Relaxed structures: Fm-3m Na2Se(110) on I-42d CuGaS2(101)

3 cells of Na2Se(110) on 3 of CuGaS2(101), with [001] along [11-1]; the film is strained by +1.5% and −4.5% in the plane and +1.1% along its normal. The learned potential PET-MAD placed the film on the substrate, for up to three pairs of terminations. DFT then relaxed up to 6 Å on each side of the interface, with the rest of the substrate held and the rest of the film rigid, and the same atoms of each slab alone.

The interface (30 Cu, 30 Ga, 48 Na, 60 S and 24 Se atoms), relaxed in r2SCAN+rVV10:
192
Lattice="-2.6528 5.8653 0 -13.2638 -5.8653 0 0 0 56" pbc="T T F"
S -14.59 -0.834 7.253
S -9.284 -0.834 7.253
S -3.979 -0.834 7.253
S -11.998 -3.13 8.24
S -9.345 2.735 8.24
S -4.04 2.735 8.24
Ga -13.644 0.771 8.378
Ga -8.339 0.771 8.378
Ga -3.034 0.771 8.378
Ga -10.619 -1.472 8.932
Ga -5.313 -1.472 8.932
Ga -2.661 4.394 8.932
S -11.863 0.371 9.661
S -6.557 0.371 9.661
S -1.252 0.371 9.661
Cu -13.165 -3.69 10.121
Cu -10.512 2.175 10.121
Cu -5.207 2.175 10.121
S -14.603 -1.992 10.762
S -9.297 -1.992 10.762
S -6.644 3.873 10.762
Cu -13.297 -0.219 11.343
Cu -7.991 -0.219 11.343
Cu -2.686 -0.22 11.343
S -11.937 -4.296 11.955
S -9.284 1.569 11.955
S -3.979 1.569 11.955
Ga -10.611 -2.533 12.544
Ga -7.958 3.332 12.544
Ga -2.653 3.332 12.544
S -11.94 -0.767 13.136
S -6.634 -0.767 13.136
S -3.982 5.098 13.136
Ga -13.264 -4.866 13.727
Ga -10.611 0.999 13.727
Ga -5.306 0.999 13.727
S -9.285 -3.099 14.321
S -6.632 2.767 14.321
S -1.326 2.767 14.321
Cu -13.264 -1.333 14.911
Cu -7.958 -1.333 14.911
Cu -5.306 4.532 14.911
S -14.588 0.433 15.502
S -9.282 0.433 15.502
S -3.977 0.433 15.502
Cu -10.611 -3.666 16.093
Cu -7.958 2.199 16.093
Cu -2.653 2.199 16.093
S -11.937 -1.901 16.683
S -6.632 -1.901 16.683
S -3.979 3.964 16.683
Ga -10.611 -0.134 17.276
Ga -5.306 -0.134 17.276
Ga -2.653 5.732 17.276
S -11.94 1.633 17.868
S -6.634 1.633 17.868
S -1.329 1.633 17.868
Ga -13.264 -2.466 18.459
Ga -7.958 -2.466 18.459
Ga -5.306 3.399 18.459
S -14.59 -0.699 19.053
S -9.285 -0.699 19.053
S -3.979 -0.699 19.053
Cu -13.264 1.066 19.642
Cu -7.958 1.066 19.642
Cu -2.653 1.066 19.642
S -11.935 -3.033 20.234
S -9.282 2.832 20.234
S -3.977 2.832 20.234
Cu -10.611 -1.267 20.825
Cu -5.306 -1.267 20.825
Cu -2.653 4.599 20.825
S -11.937 0.499 21.415
S -6.632 0.499 21.415
S -1.326 0.499 21.415
Ga -13.264 -3.599 22.008
Ga -10.611 2.266 22.008
Ga -5.306 2.266 22.008
S -14.593 -1.833 22.6
S -9.287 -1.833 22.6
S -6.634 4.032 22.6
Ga -13.264 -0.067 23.191
Ga -7.958 -0.067 23.191
Ga -2.653 -0.067 23.191
S -11.937 -4.165 23.785
S -9.285 1.701 23.785
S -3.979 1.701 23.785
Cu -10.611 -2.4 24.374
Cu -7.958 3.466 24.374
Cu -2.653 3.466 24.374
S -11.906 -0.623 24.938
S -6.649 -0.636 24.978
S -3.954 5.226 24.971
Cu -10.649 1.176 25.537
Cu -13.226 -4.749 25.583
Cu -5.304 1.11 25.581
S -14.518 -2.943 26.127
S -6.665 2.877 26.118
S -9.298 -2.921 26.152
Ga -8.044 -1.112 26.738
Ga -5.266 4.558 26.727
Ga -13.155 -1.208 26.757
S -3.859 0.53 27.26
S -14.43 0.608 27.281
S -9.418 0.599 27.362
Ga -2.462 2.222 27.933
Ga -8.092 2.394 27.861
Ga -10.507 -3.477 28.024
Cu -5.632 0.309 28.492
S -3.873 3.967 28.502
S -11.857 -1.674 28.6
S -6.723 -1.655 28.557
Cu -0.152 0.039 28.573
Cu -10.438 0.142 29.401
S -6.87 1.794 29.589
S -1.309 1.527 29.716
S -9.274 -3.923 29.825
Cu -13.402 -2.454 29.996
Cu -8.52 -1.79 30.039
Cu -5.002 2.891 30.017
Se -9.275 -0.176 31.62
Na -6.233 -0.184 31.575
Na -10.954 -2.565 31.723
Na -3.342 4.865 31.686
Na -7.771 2.458 32.006
Na -12.065 0.5 32.064
Se -13.762 -1.631 32.168
Na -2.105 1.942 32.238
Se -4.819 2.307 32.275
Na -8.655 -1.31 34.228
Se -5.808 -1.766 34.265
Se -10.154 -3.736 34.363
Na -13.007 -3.192 34.416
Se -1.338 0.246 34.393
Na -4.231 0.673 34.426
Na -9.983 1.654 34.408
Na -14.447 -0.245 34.462
Na -5.559 3.735 34.476
Na -10.849 -2.252 36.79
Se -13.723 -1.763 36.79
Na -6.428 -0.297 36.79
Se -9.302 0.192 36.79
Na -12.176 0.681 36.79
Na -2.007 1.658 36.79
Se -4.881 2.147 36.79
Na -7.755 2.636 36.79
Na -3.333 4.591 36.79
Se -10.186 -3.718 39.198
Na -13.06 -3.229 39.198
Se -5.765 -1.763 39.198
Na -8.639 -1.274 39.198
Na -14.386 -0.297 39.198
Se -1.344 0.192 39.198
Na -4.218 0.681 39.198
Na -9.965 1.658 39.198
Na -5.544 3.614 39.198
Na -10.849 -2.252 41.606
Se -13.723 -1.763 41.606
Na -6.428 -0.297 41.606
Se -9.302 0.192 41.606
Na -12.176 0.681 41.606
Na -2.007 1.658 41.606
Se -4.881 2.147 41.606
Na -7.755 2.636 41.606
Na -3.333 4.591 41.606
Se -10.186 -3.718 44.015
Na -13.06 -3.229 44.015
Se -5.765 -1.763 44.015
Na -8.639 -1.274 44.015
Na -14.386 -0.297 44.015
Se -1.344 0.192 44.015
Na -4.218 0.681 44.015
Na -9.965 1.658 44.015
Na -5.544 3.614 44.015
Na -10.847 -2.267 46.413
Na -6.426 -0.312 46.413
Na -12.176 0.694 46.409
Na -2.004 1.643 46.413
Na -7.755 2.65 46.409
Na -3.333 4.605 46.409
Se -13.723 -1.764 46.47
Se -9.302 0.191 46.47
Se -4.881 2.146 46.47
Se -10.182 -3.722 48.79
Na -12.998 -3.334 48.752
Se -5.761 -1.767 48.79
Na -8.577 -1.379 48.752
Na -14.436 -0.196 48.76
Se -1.339 0.188 48.79
Na -4.156 0.576 48.752
Na -10.015 1.76 48.76
Na -5.593 3.715 48.76

The strained slab of Fm-3m Na2Se(110) alone (48 Na and 24 Se atoms), relaxed in r2SCAN+rVV10:
72
Lattice="-2.6528 5.8653 0 -13.2638 -5.8653 0 0 0 30.24" pbc="T T F"
Se -13.709 -1.76 6.732
Se -9.289 0.196 6.732
Se -4.865 2.145 6.734
Na -10.893 -2.14 6.771
Na -6.473 -0.19 6.768
Na -12.107 0.582 6.77
Na -2.047 1.764 6.765
Na -7.679 2.535 6.771
Na -3.262 4.485 6.775
Se -10.178 -3.716 9.059
Na -13.052 -3.215 9.11
Se -5.757 -1.762 9.058
Na -8.632 -1.259 9.109
Na -14.376 -0.306 9.11
Se -1.335 0.192 9.058
Na -4.207 0.691 9.114
Na -9.956 1.65 9.11
Na -5.535 3.6 9.11
Na -10.842 -2.252 11.508
Se -13.716 -1.763 11.508
Na -6.421 -0.297 11.508
Se -9.295 0.192 11.508
Na -12.169 0.681 11.508
Na -2 1.659 11.508
Se -4.874 2.147 11.508
Na -7.748 2.636 11.508
Na -3.326 4.591 11.508
Se -10.179 -3.718 13.916
Na -13.053 -3.229 13.916
Se -5.758 -1.763 13.916
Na -8.632 -1.274 13.916
Na -14.38 -0.297 13.916
Se -1.337 0.192 13.916
Na -4.211 0.681 13.916
Na -9.958 1.659 13.916
Na -5.537 3.614 13.916
Na -10.842 -2.252 16.325
Se -13.716 -1.763 16.325
Na -6.421 -0.297 16.325
Se -9.295 0.192 16.325
Na -12.169 0.681 16.325
Na -2 1.659 16.325
Se -4.874 2.147 16.325
Na -7.748 2.636 16.325
Na -3.326 4.591 16.325
Se -10.179 -3.718 18.733
Na -13.053 -3.229 18.733
Se -5.758 -1.763 18.733
Na -8.632 -1.274 18.733
Na -14.38 -0.297 18.733
Se -1.337 0.192 18.733
Na -4.211 0.681 18.733
Na -9.958 1.659 18.733
Na -5.537 3.614 18.733
Na -10.84 -2.267 21.131
Na -6.419 -0.312 21.131
Na -12.169 0.695 21.128
Na -1.998 1.643 21.131
Na -7.748 2.65 21.128
Na -3.326 4.605 21.128
Se -13.716 -1.764 21.188
Se -9.295 0.191 21.188
Se -4.874 2.146 21.188
Se -10.175 -3.722 23.508
Na -12.991 -3.334 23.47
Se -5.754 -1.767 23.508
Na -8.57 -1.379 23.47
Na -14.429 -0.195 23.479
Se -1.332 0.188 23.508
Na -4.149 0.576 23.47
Na -10.008 1.76 23.479
Na -5.587 3.715 23.479

The interface (30 Cu, 30 Ga, 48 Na, 60 S and 24 Se atoms), relaxed in r2SCAN+rVV10:
192
Lattice="-2.6528 5.8653 0 -13.2638 -5.8653 0 0 0 56" pbc="T T F"
S -12.258 1.563 7.245
S -6.952 1.563 7.245
S -1.647 1.563 7.245
Cu -13.337 -5.598 7.799
Cu -10.684 0.267 7.799
Cu -5.378 0.267 7.799
Cu -13.569 -3.011 8.451
Cu -8.263 -3.011 8.451
Cu -5.611 2.854 8.451
S -14.495 -0.915 8.751
S -9.19 -0.915 8.751
S -3.884 -0.915 8.751
Ga -13.179 0.956 9.202
Ga -7.873 0.956 9.202
Ga -2.568 0.956 9.202
S -11.903 -3.18 9.908
S -9.251 2.685 9.908
S -3.945 2.685 9.908
Ga -10.619 -1.379 10.497
Ga -5.313 -1.379 10.497
Ga -2.66 4.486 10.497
S -11.946 0.38 11.082
S -6.64 0.38 11.082
S -1.335 0.38 11.082
Cu -13.263 -3.727 11.659
Cu -10.61 2.138 11.659
Cu -5.305 2.138 11.659
S -14.588 -1.967 12.258
S -9.282 -1.967 12.258
S -6.629 3.899 12.258
Cu -13.264 -0.2 12.85
Cu -7.958 -0.2 12.85
Cu -2.653 -0.2 12.85
S -11.937 -4.301 13.439
S -9.285 1.565 13.439
S -3.979 1.565 13.439
Ga -10.611 -2.533 14.033
Ga -7.958 3.332 14.033
Ga -2.653 3.332 14.033
S -11.94 -0.767 14.624
S -6.634 -0.767 14.624
S -3.982 5.098 14.624
Ga -13.264 -4.866 15.216
Ga -10.611 0.999 15.216
Ga -5.306 0.999 15.216
S -9.285 -3.099 15.809
S -6.632 2.767 15.809
S -1.326 2.767 15.809
Cu -13.264 -1.333 16.399
Cu -7.958 -1.333 16.399
Cu -5.306 4.532 16.399
S -14.588 0.433 16.99
S -9.282 0.433 16.99
S -3.977 0.433 16.99
Cu -10.611 -3.666 17.582
Cu -7.958 2.199 17.582
Cu -2.653 2.199 17.582
S -11.937 -1.901 18.171
S -6.632 -1.901 18.171
S -3.979 3.964 18.171
Ga -10.611 -0.134 18.765
Ga -5.306 -0.134 18.765
Ga -2.653 5.732 18.765
S -11.94 1.633 19.356
S -6.634 1.633 19.356
S -1.329 1.633 19.356
Ga -13.264 -2.466 19.948
Ga -7.958 -2.466 19.948
Ga -5.306 3.399 19.948
S -14.59 -0.699 20.541
S -9.285 -0.699 20.541
S -3.979 -0.699 20.541
Cu -13.264 1.066 21.13
Cu -7.958 1.066 21.13
Cu -2.653 1.066 21.13
S -11.935 -3.033 21.722
S -9.282 2.832 21.722
S -3.977 2.832 21.722
Cu -10.611 -1.267 22.313
Cu -5.306 -1.267 22.313
Cu -2.653 4.599 22.313
S -11.937 0.499 22.903
S -6.632 0.499 22.903
S -1.326 0.499 22.903
Ga -13.264 -3.599 23.496
Ga -10.611 2.266 23.496
Ga -5.306 2.266 23.496
S -14.593 -1.833 24.088
S -9.287 -1.833 24.088
S -6.634 4.032 24.088
Ga -13.228 -0.081 24.694
Ga -2.645 -0.08 24.654
Ga -7.976 -0.048 24.67
S -11.889 -4.173 25.248
S -9.292 1.723 25.273
S -3.999 1.662 25.298
Cu -10.597 -2.401 25.886
Cu -2.602 3.383 25.908
Cu -7.971 3.49 25.894
S -6.672 -0.606 26.441
S -3.951 5.201 26.388
S -11.867 -0.587 26.464
Cu -13.059 -4.938 27.052
Cu -5.337 1.134 27.138
Cu -10.628 1.251 27.072
S -14.303 -3.067 27.476
S -9.312 -2.878 27.713
S -6.706 2.884 27.703
Ga -5.311 4.624 28.136
Ga -8.065 -0.995 28.228
Ga -13.141 -1.208 28.258
Ga -3.006 2.43 28.419
S -14.512 0.464 28.915
S -3.945 0.476 28.898
S -9.342 0.779 28.899
Ga -10.511 -3.642 29.524
Ga -8.106 2.632 29.565
S -3.774 4.04 29.666
S -6.722 -1.382 29.941
S -11.951 -1.917 30.069
Na -9.924 -0.247 31.368
Na -14.077 -0.886 31.703
Na -3.602 -0.392 31.724
Se -12.345 1.575 31.733
Se -7.317 2.63 31.831
Na -12.779 -3.915 31.887
Na -4.513 2.81 31.983
Na -7.54 -2.565 32.203
Se -3.498 5.473 32.407
Na -10.388 -3.059 34.343
Se -13.154 -2.439 34.347
Na -5.712 -1.179 34.347
Se -8.714 -0.752 34.254
Na -11.588 -0.091 34.349
Se -4.298 1.267 34.383
Na -7.123 1.605 34.413
Na -2.742 3.84 34.459
Na -1.48 1.004 34.592
Na -12.477 -4.062 36.791
Na -8.056 -2.107 36.791
Na -13.804 -1.129 36.791
Na -3.635 -0.152 36.791
Na -9.383 0.826 36.791
Se -12.256 1.314 36.791
Na -4.961 2.781 36.791
Se -7.835 3.269 36.791
Se -3.414 5.225 36.791
Na -10.267 -3.085 39.2
Se -13.14 -2.596 39.2
Na -5.845 -1.129 39.2
Se -8.719 -0.641 39.2
Na -11.593 -0.152 39.2
Na -1.424 0.826 39.2
Se -4.298 1.314 39.2
Na -7.172 1.803 39.2
Na -2.751 3.758 39.2
Na -12.477 -4.062 41.608
Na -8.056 -2.107 41.608
Na -13.804 -1.129 41.608
Na -3.635 -0.152 41.608
Na -9.383 0.826 41.608
Se -12.256 1.314 41.608
Na -4.961 2.781 41.608
Se -7.835 3.269 41.608
Se -3.414 5.225 41.608
Na -10.267 -3.085 44.016
Se -13.14 -2.596 44.016
Na -5.845 -1.129 44.016
Se -8.719 -0.641 44.016
Na -11.593 -0.152 44.016
Na -1.424 0.826 44.016
Se -4.298 1.314 44.016
Na -7.172 1.803 44.016
Na -2.751 3.758 44.016
Na -12.477 -4.049 46.411
Na -8.056 -2.094 46.411
Na -13.801 -1.145 46.415
Na -3.635 -0.139 46.411
Na -9.38 0.81 46.415
Na -4.959 2.765 46.415
Se -12.256 1.313 46.472
Se -7.835 3.268 46.472
Se -3.414 5.223 46.472
Na -10.316 -2.984 48.762
Se -13.136 -2.6 48.792
Na -5.895 -1.028 48.762
Se -8.715 -0.645 48.792
Na -11.531 -0.257 48.754
Na -1.474 0.927 48.762
Se -4.294 1.31 48.792
Na -7.11 1.699 48.754
Na -2.689 3.654 48.754
